Relaxed structures from a DFT study of interstitial O near the interface of amorphous HfO2 on amorphous InGaZnO4

They can include metastable forms and reference structures, such as a clean host or a free molecule. Learned potentials proposed many of the starting structures, and made any amorphous part.

A periodic cell (Ga20Hf40In20O161Zn20, charge -2), relaxed in r2SCAN:
261
Lattice="11 0 0 0 11 0 0 0 26.3517" pbc="T T T"
O 7.926 1.002 0.058
O 6.117 8.368 0.098
In 1.777 9.306 0.239
O 5.224 0.079 0.472
O 4.447 5.691 0.452
Ga 0.93 4.361 0.715
O 3.494 8.258 0.681
O 10.394 5.585 0.837
In 9.541 2.181 0.883
Zn 5.274 2.016 1.007
O 0.256 7.957 1.115
O 7.651 9.771 1.538
Zn 7.026 7.514 1.613
O 7.223 5.436 1.705
In 4.881 9.578 1.831
In 9.735 9.599 1.837
O 0.793 10.299 1.844
In 1.915 1.057 1.897
O 0.859 2.899 2.016
O 1.883 5.422 1.964
Zn 7.308 0.603 2.054
O 3.701 2.162 2.192
Ga 9.046 5.521 2.209
In 3.696 6.609 2.207
O 6.685 2.445 2.345
O 8.844 7.47 2.278
Ga 0.707 6.809 2.492
O 9.307 0.855 2.621
O 9.271 3.671 2.64
O 5.409 7.771 2.791
O 3.237 10.469 2.829
Zn 2.965 3.778 2.885
Zn 6.227 4.227 2.937
O 2.027 7.869 3.148
O 5.872 10.896 3.385
O 4.522 4.901 3.457
O 10.495 5.95 3.619
Ga 1.649 9.657 3.586
Zn 4.251 0.957 3.724
In 0.135 3.872 3.8
Zn 8.172 2.484 3.869
O 10.371 9.332 3.907
O 1.25 0.671 4.082
O 7.682 6.05 4.512
In 9.155 7.646 4.483
In 10.214 0.416 4.586
O 2.024 4.063 4.57
In 5.829 7.272 4.786
Ga 6.862 10.441 4.837
O 3.721 6.909 4.938
O 6.763 3.341 5.008
O 7.341 8.72 4.962
O 8.181 0.748 5.207
O 10.194 2.673 5.181
O 3.754 1.79 5.378
O 2.128 9.522 5.437
In 3.674 4.893 5.521
Ga 7.278 4.877 5.876
In 2.035 0.701 6.101
Zn 5.433 2.214 6.085
Ga 3.051 8.091 6.136
O 5.975 0.139 6.304
O 5.668 5.689 6.32
O 9.963 7.585 6.412
O 10.987 10.81 6.479
O 4.797 8.546 6.74
Zn 0.422 8.872 6.766
Ga 10.604 3.117 6.937
Ga 7.725 0.998 7.098
O 0.105 4.835 7.335
O 8.406 4.929 7.316
O 1.834 7.51 7.356
O 3.27 4.595 7.518
Ga 9.792 6.164 7.519
Ga 4.909 10.219 7.515
O 0.989 2.007 7.596
O 9.173 2.206 7.738
O 6.458 2.265 7.716
O 3.178 10.843 7.731
Zn 5.639 7.027 7.772
O 8.474 10.586 7.999
Zn 1.724 5.706 8.077
In 10.378 0.443 8.436
O 7.243 7.334 8.733
O 0.646 9.641 8.804
In 7.795 3.536 8.906
Ga 4.237 4.648 9.137
O 5.801 10.547 9.052
Zn 1.947 2.446 9.179
O 10.361 6.776 9.212
O 4.493 6.605 9.26
In 7.557 9.267 9.319
Ga 2.39 10.189 9.296
Zn 5.475 1.52 9.502
O 3.853 2.824 9.59
O 6.089 4.606 9.576
O 2.401 5.556 10.016
Ga 10.919 8.426 10.012
O 3.623 9.104 10.088
O 2.001 0.649 10.295
O 9.231 4.073 10.341
O 10.086 0.995 10.383
O 7.209 2.075 10.355
Ga 3.155 7.295 10.52
In 6.278 6.565 10.631
O 9.309 9.09 10.557
Ga 9.675 5.819 10.656
O 1.216 3.045 10.919
O 1.384 8.023 11.058
O 6.446 8.826 11.1
Ga 4.937 9.946 11.218
O 4.87 0.8 11.27
O 8.241 6.542 11.472
Zn 0.553 0.472 11.638
In 8.422 0.878 11.604
In 3.21 1.972 11.635
Ga 1.784 4.699 11.575
Zn 6.56 3.231 11.783
O 0.071 5.439 11.804
O 4.399 6.916 11.907
In 10.281 3.349 12.071
O 3.417 4.03 12.217
O 6.156 4.949 12.365
In 8.555 8.438 12.491
O 0.14 9.903 12.649
Ga 4.433 5.37 12.913
O 10.309 1.497 12.998
Ga 0.977 8.278 12.957
O 4.363 9.658 12.968
O 8.065 10.441 13.003
O 7.253 1.997 13.063
O 2.229 1.051 13.245
O 1.987 6.624 13.356
O 10.324 7.478 13.407
O 0.94 3.827 13.542
Zn 7.636 5.717 13.504
O 9.31 4.583 13.687
Zn 5.542 8.392 13.697
O 7.194 7.578 13.777
Zn 9.963 10.621 13.985
Hf 0.135 5.695 14.08
Zn 3.027 10.421 14.096
Hf 1.004 2.075 14.566
Hf 7.03 0.905 14.724
O 4.238 5.452 14.74
O 1.806 8.816 14.658
O 7.023 4.774 15.155
Hf 2.965 7.173 15.241
O 5.206 2.109 15.343
O 8.592 10.77 15.44
O 0.279 0.255 15.509
O 4.757 8.097 15.485
O 10.345 2.723 15.609
O 1.587 5.771 15.73
Hf 8.818 4.171 15.85
O 10.106 5.797 15.822
O 5.819 10.612 15.76
O 7.91 2.206 15.933
Hf 5.26 4.056 15.869
O 2.209 2.578 15.983
O 2.921 10.739 16.02
Hf 9.582 1.103 16.552
Hf 1.185 9.724 16.74
Hf 4.428 0.794 16.802
O 7.619 7.674 17
Hf 6.004 8.892 16.968
O 2.392 7.912 17.129
O 10.72 8.165 17.113
Hf 0.483 6.248 17.351
O 3.995 3.947 17.45
O 0.198 4.149 17.603
O 6.333 4.265 17.551
Hf 2.057 3.33 17.802
O 8.701 4.798 17.774
O 10.216 10.583 17.829
O 5.902 1.475 18.107
O 5.213 7.44 18.129
Hf 9.028 8.72 18.195
O 4.723 10.063 18.237
O 3.352 1.743 18.326
Hf 6.969 6.072 18.327
O 7.418 9.993 18.332
O 9.281 1.94 18.379
O 1.937 10.229 18.474
O 2.13 5.35 18.599
Hf 3.482 8.482 18.997
O 0.947 2.081 19.13
Hf 5.283 3.282 19.077
Hf 9.977 3.74 19.159
O 10.619 6.104 19.311
O 8.241 7.237 19.405
Hf 9.937 0.46 19.719
Hf 6.368 0.329 19.754
O 5.814 5.317 19.786
O 1.659 7.819 19.779
Hf 2.551 0.734 19.871
O 10.059 9.175 19.948
O 6.855 2.46 20.239
O 8.585 4.699 20.337
Hf 1.43 5.843 20.373
O 4.607 1.179 20.474
O 3.067 9.86 20.634
O 8.221 0.062 20.729
O 4.167 3.781 20.736
O 4.263 7.584 20.691
O 0.61 0.186 20.849
O 0.383 4.163 20.815
O 9.685 2.253 20.859
Hf 9.341 6.479 20.965
Hf 0.797 9.11 21.119
O 6.081 9.879 21.448
O 2.353 2.013 21.521
Hf 4.726 5.669 21.562
Hf 7.721 3.477 21.739
O 0.177 7.052 21.796
Hf 0.451 2.354 21.868
O 8.094 7.748 21.935
O 2.592 5.897 22.014
Hf 4.266 9.157 22.249
Hf 4.231 2.3 22.304
O 6.59 5.15 22.264
Hf 7.987 9.719 22.347
O 2.153 8.659 22.65
O 10.143 9.541 22.598
O 9.002 5.412 22.79
O 4.071 0.172 22.854
O 6.275 2.406 22.894
O 5.179 7.334 23.094
O 4.234 4.253 23.193
O 8.806 2.831 23.369
O 0.619 0.852 23.487
Hf 7.28 6.66 23.533
Hf 1.605 6.925 23.455
O 0.491 3.433 23.567
O 8.541 0.082 23.979
O 7.29 8.744 24.082
O 3.354 2.111 24.332
Hf 9.745 4.396 24.414
Hf 10.434 10.443 24.385
O 4.039 9.216 24.524
O 6.157 0.297 24.578
Hf 7.357 1.976 24.6
O 0.145 6.021 24.6
O 3.02 6.297 24.716
Hf 4.166 0.205 24.861
O 5.949 5.787 24.898
O 0.644 8.642 24.904
Hf 1.262 2.051 25.011
Hf 4.055 4.313 25.154
O 8.569 6.311 25.169
Hf 4.647 7.378 25.328
O 8.299 3.575 25.711
O 5.633 3.058 25.751
Hf 7.297 9.991 25.764
Hf 10.198 7.281 25.853
O 9.325 9.245 25.91
O 10.837 0.802 25.96
O 10.815 3.316 25.953
O 2.317 3.693 26.019
O 2.424 0.364 26.111
Zn 6.851 4.77 26.29

A periodic cell (Ga20Hf40In20O161Zn20), relaxed in r2SCAN:
261
Lattice="11 0 0 0 11 0 0 0 26.3517" pbc="T T T"
O 7.884 1.074 0.056
O 6.048 8.432 0.112
In 1.719 9.327 0.25
O 5.165 0.129 0.501
O 4.389 5.726 0.458
Ga 0.86 4.356 0.717
O 3.436 8.282 0.69
In 9.544 2.175 0.9
O 10.379 5.623 0.909
Zn 5.235 2.073 1.014
O 0.195 7.987 1.127
O 7.629 9.804 1.534
Zn 6.972 7.514 1.593
O 7.182 5.444 1.679
In 4.841 9.584 1.834
In 1.878 1.062 1.927
In 9.693 9.581 1.871
O 0.739 10.313 1.863
O 0.731 2.854 1.981
O 1.84 5.377 1.99
Zn 7.265 0.625 2.061
O 3.653 2.176 2.212
Ga 8.987 5.533 2.249
In 3.633 6.621 2.226
O 8.776 7.478 2.316
O 6.623 2.447 2.367
Ga 0.64 6.78 2.469
O 9.217 3.684 2.649
O 9.254 0.878 2.656
O 5.362 7.764 2.794
O 3.199 10.459 2.848
Zn 2.947 3.8 2.903
Zn 6.19 4.24 2.894
O 1.972 7.838 3.134
O 5.847 10.88 3.399
O 4.508 4.899 3.472
Ga 1.608 9.628 3.584
Zn 4.23 0.956 3.721
O 10.454 5.95 3.653
In 0.096 3.864 3.794
Zn 8.141 2.468 3.854
O 10.326 9.313 3.937
O 1.222 0.642 4.104
O 7.66 6 4.529
In 9.119 7.622 4.526
In 10.188 0.4 4.602
O 1.987 4.015 4.589
In 5.785 7.201 4.766
Ga 6.834 10.397 4.845
O 3.666 6.829 4.949
O 6.77 3.281 5.039
O 7.289 8.669 4.995
O 8.164 0.693 5.233
O 10.188 2.656 5.199
O 3.735 1.753 5.399
O 2.055 9.445 5.442
In 3.645 4.814 5.56
Ga 7.263 4.823 5.891
In 2.019 0.64 6.096
Zn 5.426 2.176 6.072
Ga 2.99 8.018 6.127
O 5.964 0.099 6.329
O 5.636 5.613 6.321
O 9.912 7.536 6.48
O 10.957 10.762 6.5
O 4.753 8.473 6.711
Zn 0.384 8.817 6.773
Ga 10.628 3.073 6.945
Ga 7.732 0.987 7.088
O 0.073 4.785 7.427
O 8.339 4.9 7.389
O 1.818 7.444 7.406
Ga 4.87 10.146 7.471
O 0.996 1.943 7.606
O 3.276 4.5 7.582
Ga 9.757 6.113 7.587
O 6.46 2.256 7.707
Zn 5.549 6.969 7.733
O 3.135 10.729 7.705
O 9.189 2.177 7.764
Zn 1.74 5.621 8.099
O 8.452 10.603 8.071
In 10.395 0.407 8.444
O 7.2 7.266 8.677
O 0.584 9.546 8.831
In 7.797 3.471 8.924
O 5.742 10.409 9.045
Zn 2.019 2.281 9.165
Ga 4.197 4.528 9.264
O 4.512 6.434 9.261
O 10.256 6.684 9.327
In 7.558 9.187 9.253
Ga 2.368 9.992 9.25
Zn 5.501 1.392 9.439
O 3.932 2.67 9.545
O 6.096 4.466 10.011
O 3.639 8.895 9.979
O 2.401 5.391 10.11
Ga 10.889 8.344 10.069
O 2.149 0.465 10.278
O 7.18 1.952 10.273
O 10.097 0.937 10.412
In 6.335 6.582 10.55
Ga 3.154 7.135 10.54
O 9.033 3.964 10.571
O 9.264 9.043 10.601
Ga 9.636 5.689 10.773
O 1.341 2.756 10.947
O 1.391 7.903 11.055
O 6.48 8.759 11.08
Ga 4.916 9.837 11.08
O 5.061 0.663 11.305
In 8.312 0.63 11.352
Zn 0.653 0.597 11.562
In 3.389 1.829 11.567
Ga 1.709 4.409 11.642
O 8.185 6.427 11.607
Zn 6.762 3.316 11.704
O 0.002 5.211 11.9
O 4.55 6.73 11.877
O 3.498 3.904 12.138
In 9.872 3.209 12.426
In 8.571 8.425 12.548
O 0.278 9.93 12.548
O 4.211 9.392 12.75
O 7.935 2.145 12.877
Ga 4.477 5.206 12.88
Ga 1.057 8.308 12.945
O 8.057 10.478 13.012
O 6.199 4.509 13.143
O 10.774 1.534 13.188
O 2.63 0.987 13.304
O 2.018 6.674 13.406
O 10.386 7.473 13.35
Zn 5.502 8.219 13.442
O 1.167 3.896 13.582
Zn 7.764 5.765 13.731
O 7.2 7.59 13.827
Zn 10.274 10.692 13.944
O 9.383 4.574 13.97
Hf 0.214 5.711 14.11
Zn 3.285 10.3 14.128
Hf 1.43 2.1 14.452
Hf 7.42 0.94 14.606
O 4.258 5.489 14.708
O 1.846 8.83 14.723
O 5.657 2.233 15.04
Hf 2.999 7.117 15.23
O 4.721 8.193 15.286
Hf 5.665 4.206 15.399
O 8.968 10.85 15.373
O 0.665 0.283 15.501
O 8.424 2.32 15.716
O 7.341 5.168 15.707
O 6.082 10.807 15.691
O 2.887 2.592 15.824
O 1.635 5.668 15.776
O 0.087 2.745 15.917
O 10.178 5.986 15.893
O 3.331 10.719 16.023
Hf 9.202 4.215 16.192
Hf 4.535 1.222 16.494
Hf 9.996 1.118 16.566
Hf 5.908 8.978 16.728
Hf 1.327 9.719 16.686
O 7.642 8.121 16.828
O 2.457 7.838 17.123
O 10.848 8.235 17.114
O 5.363 4.192 17.326
Hf 0.583 6.353 17.409
Hf 1.779 3.301 17.471
O 10.892 4.306 17.604
O 10.511 10.578 17.826
O 5.224 7.349 17.85
O 5.864 1.4 18.015
O 8.362 4.56 17.972
Hf 9.082 8.743 18.113
O 3.479 2.207 18.246
Hf 6.791 5.997 18.162
O 9.373 1.975 18.295
O 2.306 10.227 18.326
O 2.086 5.088 18.465
O 5.129 9.842 18.482
O 8 10.399 18.558
O 1.042 1.966 18.692
Hf 3.523 8.474 18.911
Hf 5.251 3.123 19.136
O 8.157 7.144 19.145
Hf 9.921 3.788 19.318
O 10.653 6.094 19.314
Hf 9.686 0.427 19.636
Hf 6.33 0.186 19.729
Hf 2.588 0.796 19.677
O 6.044 5.069 19.708
O 1.621 7.865 19.683
O 3.66 6.391 19.799
O 9.967 8.873 20.004
O 6.875 2.392 20.142
Hf 1.523 5.84 20.34
O 4.578 1.213 20.363
O 0.537 0.133 20.591
O 8.729 4.764 20.582
O 4.374 7.456 20.596
O 3.082 9.869 20.603
O 0.544 4.047 20.71
O 9.746 2.201 20.753
O 4.21 3.739 20.806
O 8.126 0.141 20.922
Hf 9.304 6.715 20.893
Hf 0.771 9.119 21.062
O 2.307 1.931 21.393
O 5.969 9.873 21.432
Hf 7.51 3.537 21.661
Hf 4.627 5.569 21.652
O 0.201 7.027 21.748
O 7.893 7.82 21.828
Hf 0.428 2.283 21.854
O 2.54 5.909 22.086
Hf 4.139 2.284 22.341
O 6.515 5.188 22.303
Hf 4.158 9.302 22.338
Hf 7.907 9.758 22.381
O 2.095 8.702 22.62
O 10.065 9.535 22.586
O 4.056 0.23 22.887
O 6.166 2.398 22.857
O 8.982 5.724 22.882
O 5.053 7.439 23.09
O 8.695 2.939 23.2
O 4.15 4.249 23.238
O 0.606 0.829 23.451
O 0.406 3.413 23.518
Hf 7.247 6.738 23.544
Hf 1.52 6.973 23.479
O 8.512 0.139 24.002
O 7.261 8.772 24.114
O 3.242 2.101 24.309
Hf 9.684 4.433 24.311
Hf 10.396 10.434 24.372
Hf 7.327 1.996 24.546
O 6.116 0.319 24.593
O 0.088 6.03 24.625
O 3.931 9.309 24.564
O 2.946 6.353 24.741
Hf 4.121 0.277 24.949
O 5.872 5.863 24.875
O 0.605 8.647 24.897
Hf 1.187 2.073 25.005
Hf 3.998 4.374 25.221
O 8.458 6.368 25.286
Hf 4.574 7.442 25.321
O 8.226 3.617 25.566
O 5.551 3.08 25.733
Hf 7.281 10.038 25.79
O 10.785 0.822 25.921
O 10.729 3.368 25.919
Hf 10.135 7.285 25.876
O 9.296 9.272 25.905
O 2.257 3.697 26.023
O 2.365 0.405 26.152
Zn 6.88 4.869 26.216

A periodic cell (Ga20Hf40In20O161Zn20), relaxed in r2SCAN:
261
Lattice="11 0 0 0 11 0 0 0 26.3517" pbc="T T T"
O 7.876 1.069 0.043
O 6.05 8.425 0.115
In 1.718 9.335 0.234
O 5.188 0.103 0.465
O 4.353 5.745 0.46
Ga 0.872 4.354 0.718
O 3.429 8.292 0.692
In 9.535 2.18 0.879
O 10.393 5.628 0.929
Zn 5.248 2.042 0.987
O 0.196 7.995 1.12
O 7.631 9.803 1.537
Zn 6.977 7.51 1.592
O 7.183 5.437 1.685
In 4.846 9.588 1.828
In 1.889 1.061 1.913
In 9.697 9.585 1.862
O 0.745 10.319 1.852
O 0.747 2.854 1.981
O 1.842 5.373 2
Zn 7.274 0.622 2.066
O 3.668 2.17 2.196
In 3.625 6.626 2.246
Ga 8.987 5.532 2.261
O 8.78 7.476 2.318
O 6.626 2.441 2.355
Ga 0.631 6.776 2.459
O 9.26 0.881 2.645
O 9.224 3.681 2.647
O 5.364 7.766 2.794
O 3.203 10.46 2.842
Zn 2.953 3.789 2.897
Zn 6.181 4.227 2.879
O 1.961 7.837 3.135
O 5.85 10.88 3.399
O 4.509 4.891 3.472
Ga 1.608 9.63 3.578
Zn 4.234 0.957 3.716
O 10.456 5.949 3.661
Zn 8.143 2.471 3.846
In 0.105 3.862 3.791
O 10.331 9.317 3.929
O 1.226 0.639 4.1
O 7.669 6.001 4.533
In 9.127 7.625 4.527
In 10.193 0.402 4.596
O 1.996 4.003 4.589
In 5.794 7.2 4.764
Ga 6.838 10.396 4.844
O 3.672 6.828 4.94
O 6.775 3.277 5.04
O 7.295 8.669 4.996
O 8.169 0.693 5.231
O 10.196 2.655 5.198
O 3.741 1.747 5.397
O 2.062 9.445 5.437
In 3.65 4.812 5.558
Ga 7.266 4.821 5.89
In 2.023 0.636 6.092
Zn 5.431 2.172 6.072
Ga 2.994 8.017 6.12
O 5.971 0.096 6.332
O 5.639 5.613 6.32
O 9.914 7.535 6.485
O 10.961 10.757 6.498
O 4.756 8.47 6.712
Zn 0.39 8.812 6.773
Ga 10.632 3.07 6.944
Ga 7.736 0.987 7.088
O 0.074 4.782 7.432
O 8.337 4.9 7.395
O 1.823 7.439 7.398
Ga 4.875 10.142 7.472
O 1 1.939 7.605
O 3.281 4.503 7.584
Ga 9.759 6.111 7.592
O 6.462 2.254 7.71
Zn 5.548 6.965 7.736
O 3.139 10.726 7.705
O 9.192 2.177 7.765
Zn 1.743 5.62 8.098
O 8.452 10.602 8.073
In 10.398 0.4 8.44
O 7.197 7.265 8.686
O 0.589 9.537 8.834
In 7.798 3.47 8.928
O 5.741 10.405 9.05
Zn 2.022 2.276 9.165
Ga 2.372 9.991 9.25
Ga 4.196 4.529 9.271
O 4.513 6.434 9.269
O 10.254 6.679 9.335
In 7.56 9.187 9.258
Zn 5.503 1.391 9.443
O 3.934 2.671 9.55
O 6.096 4.467 10.024
O 3.637 8.891 9.986
O 2.401 5.389 10.116
Ga 10.894 8.339 10.076
O 2.151 0.463 10.279
O 7.178 1.957 10.279
O 10.1 0.931 10.405
O 9.019 3.968 10.59
In 6.33 6.584 10.558
Ga 3.155 7.132 10.553
O 9.268 9.035 10.603
Ga 9.628 5.693 10.784
O 1.35 2.754 10.948
O 1.391 7.892 11.072
O 6.481 8.761 11.09
Ga 4.916 9.837 11.081
O 5.059 0.663 11.309
In 8.318 0.642 11.353
Zn 0.651 0.598 11.56
In 3.389 1.833 11.571
Ga 1.705 4.406 11.647
O 8.177 6.43 11.623
Zn 6.76 3.334 11.712
O 10.996 5.21 11.908
O 4.548 6.723 11.893
O 3.494 3.906 12.158
In 9.857 3.227 12.451
In 8.57 8.426 12.549
O 0.275 9.932 12.552
O 4.21 9.39 12.749
O 7.922 2.15 12.885
Ga 4.479 5.202 12.907
Ga 1.048 8.306 12.957
O 8.077 10.486 13.012
O 10.758 1.536 13.181
O 6.2 4.512 13.176
O 2.623 0.988 13.305
O 2.012 6.663 13.438
O 10.382 7.468 13.361
Zn 5.504 8.231 13.455
O 1.15 3.892 13.584
Zn 7.747 5.779 13.755
O 7.206 7.613 13.856
Zn 10.245 10.697 13.93
O 9.369 4.597 13.989
Hf 0.222 5.709 14.126
Zn 3.257 10.286 14.115
Hf 1.414 2.091 14.452
Hf 7.41 0.957 14.613
O 4.266 5.492 14.737
O 1.835 8.825 14.722
O 5.649 2.247 15.07
Hf 2.993 7.114 15.26
O 4.707 8.206 15.294
O 8.947 10.856 15.378
O 0.656 0.297 15.49
Hf 5.658 4.216 15.458
O 8.415 2.339 15.713
O 7.33 5.192 15.75
O 6.062 10.79 15.67
O 2.875 2.595 15.812
O 1.658 5.627 15.823
O 0.068 2.778 15.909
O 10.21 5.992 15.912
O 3.308 10.696 16.017
Hf 9.229 4.233 16.203
Hf 4.506 1.199 16.471
Hf 9.991 1.13 16.554
Hf 1.306 9.717 16.689
Hf 5.866 8.988 16.752
O 7.523 7.924 16.946
O 2.397 7.829 17.12
O 10.809 8.229 17.116
O 5.344 4.277 17.396
Hf 0.622 6.39 17.445
Hf 1.789 3.34 17.459
O 10.933 4.32 17.645
O 5.079 7.389 17.843
O 10.503 10.577 17.79
O 5.855 1.376 17.971
O 8.413 4.615 17.975
Hf 6.815 6.105 18.1
Hf 9.064 8.698 18.142
O 3.464 2.204 18.21
O 9.344 1.952 18.281
O 2.269 10.229 18.325
O 5.106 9.871 18.486
O 7.95 10.331 18.498
O 1.028 1.974 18.638
O 2.145 5.125 18.554
Hf 3.554 8.477 18.986
Hf 5.231 3.014 19.116
O 8.164 7.125 19.214
Hf 9.897 3.737 19.313
O 10.614 6.099 19.332
Hf 9.715 0.376 19.616
Hf 6.351 0.165 19.733
Hf 2.556 0.807 19.656
O 6.505 4.68 19.707
O 1.669 7.755 19.664
O 5.653 5.861 19.851
O 10.01 8.951 19.948
O 6.879 2.271 20.127
O 4.551 1.222 20.32
Hf 1.398 5.751 20.365
O 0.555 0.147 20.598
O 2.975 9.921 20.607
O 9.769 2.126 20.727
O 0.507 3.989 20.708
O 8.827 4.692 20.7
O 4.197 7.646 20.705
O 4.374 3.826 20.817
O 8.16 0.072 20.871
Hf 9.278 6.664 20.961
Hf 0.828 9.103 21.022
O 2.306 2.008 21.341
O 5.986 9.924 21.439
Hf 7.377 3.559 21.617
O 0.177 7.031 21.747
Hf 4.605 5.797 21.751
O 7.89 7.831 21.844
Hf 0.415 2.199 21.852
O 2.511 5.915 22.021
Hf 4.118 2.335 22.32
O 6.508 5.247 22.31
Hf 4.162 9.248 22.253
Hf 7.914 9.768 22.387
O 2.079 8.691 22.613
O 10.071 9.54 22.574
O 4.029 0.235 22.833
O 6.13 2.401 22.855
O 8.994 5.793 22.944
O 5.068 7.417 23.122
O 8.625 3 23.157
O 4.118 4.29 23.247
O 0.639 0.799 23.451
O 0.373 3.371 23.504
Hf 1.498 6.982 23.484
Hf 7.257 6.755 23.589
O 8.528 0.166 23.98
O 7.268 8.784 24.124
O 3.245 2.113 24.291
Hf 9.692 4.396 24.289
Hf 10.396 10.424 24.363
Hf 7.317 2.002 24.527
O 3.939 9.284 24.529
O 6.121 0.315 24.559
O 0.08 6.016 24.63
O 2.939 6.362 24.708
Hf 4.122 0.255 24.872
O 5.868 5.855 24.9
O 0.604 8.627 24.885
Hf 1.202 2.069 25.005
Hf 4.013 4.364 25.218
O 8.43 6.377 25.35
Hf 4.558 7.438 25.354
O 8.257 3.591 25.576
O 5.572 3.075 25.719
Hf 7.266 10.047 25.796
O 10.786 0.826 25.91
O 10.744 3.374 25.916
Hf 10.13 7.275 25.883
O 9.298 9.277 25.902
O 2.266 3.69 26.022
O 2.376 0.4 26.121
Zn 6.923 4.872 26.211
